Relaxed structures: I4/mcm Mo5Ge3(100) on Pm-3m Sr3SnO(100)

1 cell of Mo5Ge3(100) on 2 of Sr3SnO(100), with [001] along [010]; the film is strained by +4.4% and +3.6% in the plane and −2.2% along its normal. The learned potential PET-MAD placed the film on the substrate, for up to three pairs of terminations. DFT then relaxed up to 6 Å on each side of the interface, with the rest of the substrate held and the rest of the film rigid, and the same atoms of each slab alone.

The interface (18 Ge, 30 Mo, 6 O, 6 Sn and 18 Sr atoms), relaxed in r2SCAN+rVV10:
78
Lattice="5.1311 0 0 0 10.2621 0 0 0 43.2" pbc="T T F"
Sr 5.123 2.56 7.197
Sr 2.558 5.125 7.188
Sr 5.123 7.691 7.197
Sr 2.558 10.256 7.188
O 2.562 2.559 7.362
O 2.562 7.69 7.362
Sn 5.129 0 9.69
Sn 5.129 5.131 9.69
Sr 2.563 2.562 9.793
Sr 2.563 7.693 9.793
Sr 2.566 0 12.369
Sr 0 2.566 12.369
O 2.566 2.566 12.369
Sr 2.566 5.131 12.369
Sr 0 7.697 12.369
O 2.566 7.697 12.369
Sn 0 0 14.935
Sr 2.566 2.566 14.935
Sn 0 5.131 14.935
Sr 2.566 7.697 14.935
Sr 0 2.586 17.348
O 2.566 2.551 17.362
Sr 2.566 5.253 17.434
O 2.565 7.7 17.399
Sr 2.566 10.168 17.594
Sr 0 7.669 17.809
Sr 2.566 2.851 19.77
Sn 5.13 0.284 19.97
Sn 5.13 4.971 20.058
Sr 2.564 6.925 21.196
Mo 2.564 0.547 21.932
Mo 0.001 2.419 22.029
Ge 5.13 10.022 22.641
Ge 2.566 3.216 22.69
Mo 5.122 4.444 23.548
Mo 2.561 9.139 23.692
Ge 1.275 6.761 24.182
Ge 3.848 6.764 24.182
Mo 1.26 1.562 24.307
Mo 3.865 1.557 24.306
Mo 2.561 4.384 24.985
Mo 5.128 9.107 25.028
Ge 5.126 3.327 25.878
Ge 2.562 10.196 25.971
Mo 5.126 5.96 26.499
Mo 2.562 7.527 26.509
Mo 5.127 0.796 26.892
Mo 2.563 2.462 26.857
Ge 2.559 5.029 27.437
Ge 0 8.459 27.437
Mo 5.126 3.99 28.366
Mo 2.563 9.499 28.365
Ge 1.279 1.615 29.074
Ge 3.843 1.613 29.076
Mo 1.278 6.742 29.073
Mo 3.845 6.745 29.073
Mo 2.564 3.994 29.782
Mo 5.128 9.495 29.784
Ge 5.13 5.027 30.71
Ge 2.559 8.459 30.71
Mo 2.559 0.764 31.281
Mo 0.001 2.464 31.279
Mo 2.564 6.003 31.703
Mo 5.124 7.485 31.698
Ge 2.565 3.333 32.2
Ge 5.127 10.163 32.2
Mo 5.13 4.398 33.196
Mo 2.559 9.1 33.192
Mo 1.28 1.619 33.833
Mo 3.847 1.616 33.831
Ge 3.843 6.746 34.04
Ge 1.278 6.751 34.041
Mo 2.563 4.356 34.488
Mo 5.126 9.139 34.487
Ge 5.13 3.429 35.599
Ge 2.567 10.063 35.599
Mo 5.128 0.86 36.037
Mo 2.563 2.373 36.035

The strained slab of I4/mcm Mo5Ge3(100) alone (18 Ge and 30 Mo atoms), relaxed in r2SCAN+rVV10:
48
Lattice="5.1311 0 0 0 10.2621 0 0 0 28" pbc="T T F"
Mo 2.559 0.79 7.081
Mo 5.125 2.501 7.082
Ge 2.559 3.432 7.412
Ge 5.125 10.121 7.412
Mo 5.124 4.4 8.637
Mo 2.559 9.152 8.637
Ge 1.276 6.776 9.017
Ge 3.841 6.776 9.013
Mo 1.276 1.644 9.212
Mo 3.842 1.644 9.212
Mo 2.559 4.381 9.91
Mo 5.124 9.172 9.91
Ge 5.124 3.324 10.882
Ge 2.559 10.228 10.882
Mo 5.122 6.025 11.411
Mo 2.561 7.527 11.412
Mo 5.124 0.798 11.816
Mo 2.559 2.491 11.814
Ge 2.556 5.06 12.363
Ge 5.128 8.49 12.362
Mo 5.123 4.022 13.291
Mo 2.56 9.53 13.29
Ge 1.276 1.647 13.999
Ge 3.84 1.645 14.002
Mo 1.275 6.773 13.998
Mo 3.842 6.777 13.999
Mo 2.561 4.026 14.708
Mo 5.125 9.527 14.709
Ge 5.127 5.059 15.636
Ge 2.556 8.491 15.635
Mo 2.556 0.796 16.206
Mo 5.129 2.495 16.204
Mo 2.561 6.034 16.629
Mo 5.121 7.517 16.624
Ge 2.562 3.364 17.125
Ge 5.124 10.194 17.125
Mo 5.127 4.429 18.121
Mo 2.556 9.131 18.118
Mo 1.277 1.65 18.758
Mo 3.844 1.647 18.756
Ge 1.274 6.782 18.967
Ge 3.84 6.777 18.965
Mo 2.56 4.387 19.414
Mo 5.123 9.171 19.413
Ge 5.127 3.461 20.525
Ge 2.564 10.094 20.524
Mo 5.125 0.891 20.962
Mo 2.56 2.405 20.96

The interface (18 Ge, 30 Mo, 6 O, 6 Sn and 18 Sr atoms), relaxed in r2SCAN+rVV10:
78
Lattice="5.1311 0 0 0 10.2621 0 0 0 43.2" pbc="T T F"
Sr 2.561 2.565 7.028
Sr 2.561 7.697 7.028
Sn 5.126 0.001 7.387
Sn 5.126 5.132 7.387
O 2.562 2.564 9.735
O 2.562 7.695 9.735
Sr 2.563 0.001 9.769
Sr 5.128 2.568 9.772
Sr 2.563 5.132 9.769
Sr 5.128 7.699 9.772
Sn 0 0 12.37
Sr 2.566 2.566 12.37
Sn 0 5.131 12.37
Sr 2.566 7.697 12.37
Sr 2.566 0 14.936
Sr 0 2.566 14.936
O 2.566 2.566 14.936
Sr 2.566 5.131 14.936
Sr 0 7.697 14.936
O 2.566 7.697 14.936
Sn 0.001 0.023 17.441
Sr 2.566 7.596 17.465
Sr 2.566 2.71 17.561
Sn 0.001 5.134 17.554
Sr 2.566 0.107 19.768
Sr 0.001 7.726 19.782
O 2.567 7.683 19.939
O 2.568 2.631 19.963
Sr 2.566 5.074 20.306
Sr 5.13 2.511 20.601
Mo 2.567 7.896 22.137
Mo 0.003 9.641 22.29
Ge 0.002 6.943 22.698
Ge 2.569 0.209 22.78
Mo 0.006 1.277 23.848
Mo 2.571 6.009 23.755
Ge 1.29 3.628 24.185
Ge 3.85 3.627 24.187
Mo 1.291 8.711 24.455
Mo 3.847 8.714 24.455
Mo 2.571 1.239 25.149
Mo 0.005 5.998 25.126
Ge 0.005 0.15 26.082
Ge 2.571 7.024 26.074
Mo 0.005 2.839 26.592
Mo 2.57 4.357 26.59
Mo 0.004 7.875 27.027
Mo 2.571 9.583 27.011
Ge 2.568 1.887 27.567
Ge 0.009 5.318 27.566
Mo 0.003 0.849 28.495
Mo 2.572 6.357 28.494
Mo 1.287 3.6 29.203
Mo 3.854 3.604 29.203
Ge 1.288 8.736 29.203
Ge 3.852 8.734 29.206
Mo 2.573 0.853 29.912
Mo 0.006 6.354 29.913
Ge 0.007 1.886 30.84
Ge 2.567 5.318 30.84
Mo 2.567 7.885 31.411
Mo 0.009 9.585 31.408
Mo 2.573 2.862 31.833
Mo 0.001 4.344 31.828
Ge 2.574 0.192 32.33
Ge 0.005 7.022 32.33
Mo 0.007 1.257 33.325
Mo 2.568 5.959 33.322
Mo 1.288 8.739 33.962
Mo 3.856 8.737 33.96
Ge 1.286 3.609 34.171
Ge 3.852 3.604 34.169
Mo 2.572 1.214 34.618
Mo 0.004 5.998 34.617
Ge 0.007 0.288 35.729
Ge 2.576 6.922 35.729
Mo 0.006 7.98 36.166
Mo 2.572 9.494 36.165
